Computed properties of Cr4VSe8 (P-3m1)

Cr4VSe8 was modelled from Cr4TiSe8 (P-3m1; itself a constructed crystal) by replacing Ti by V.

How was it computed?
We optimised the atoms and lattice with plane-wave PBEsol in Quantum ESPRESSO, keeping the symmetry. We then ran the hybrid HSE06 (VASP) on the result. For comparison we relaxed it with the machine-learned potential SevenNet-l3i5.

Computing times, on virtual CPUs of a shared Intel Xeon server
Method | k-points | One run
PBEsol (Quantum ESPRESSO) | 5×5×5 | 4.8 min on 8 CPUs
r2SCAN (VASP) | 5×5×5 | not given
mBEEF (VASP) | 5×5×5 | not given
HSE06 (VASP) | 3×3×3 | not given
SevenNet-l3i5 | n/a | under 1 s on 1 CPU
PBEsol+DMFT (w2dynamics) | 6×6×6 | not given
One run is the wall time to compute the 13-atom cell from scratch, at fixed geometry with those k-points, plus any analysis of its bands, orbitals and charges, which differs between methods. DMFT's k-points and times are for primitive cells, which can have fewer atoms, and one run covers its bands and all the iterations of its loop.

Bulk Cr4VSe8 was computed with parallel spins. At its relaxed geometry under PBEsol, one antiparallel start ends within 15 meV per magnetic atom, so the true order is left open.

Where are the atoms?
The crystal is trigonal (P-3m1). Its primitive cell in extended XYZ format, in Å:
13
Lattice="7.0851 0 0 -3.5426 6.1359 0 0 0 5.6244" pbc="T T T"
V 0 0 2.812
Cr 0 0 0
Cr 3.543 0 2.812
Cr -1.771 3.068 2.812
Cr 1.771 3.068 2.812
Se 0 4.091 1.442
Se 3.543 2.045 4.182
Se -1.749 5.1 4.254
Se 5.292 1.035 1.37
Se 0 2.071 4.254
Se 3.543 4.065 1.37
Se 1.749 5.1 4.254
Se 1.793 1.035 1.37

What does the calculation predict?
Property | Method and value
Formation energy (eV/atom) | PBEsol gives −0.509, SevenNet-l3i5 gives −0.560
Spin moment per atom (μB) | PBEsol gives 0.91, HSE06 gives 1.02
Volume per atom (Å³) | PBEsol gives 18.81, SevenNet-l3i5 gives 20.62
Bulk modulus (GPa) | SevenNet-l3i5 gives 45

It has no band gap in PBEsol, and the states at the Fermi level are mainly Cr d and V d. Dynamical mean-field theory (PBEsol+DMFT in w2dynamics; U = 4.5 eV and J = 0.7 eV on Cr d; U = 4.9 eV and J = 0.64 eV on V d; a static U of 3 eV on Se p) describes the paramagnet at 600 K. Such results depend on U and J, and some true Mott insulators stay metals. The paramagnet is a bad metal, in which d electrons of Cr scatter too strongly to form quasiparticles, so it has no mass enhancement. It has unscreened d moments of up to 3.0 μB.

What is known of its stability?
At 0 K, SevenNet-l3i5 finds it unstable, with imaginary vibration at the zone centre (down to 89i cm⁻¹).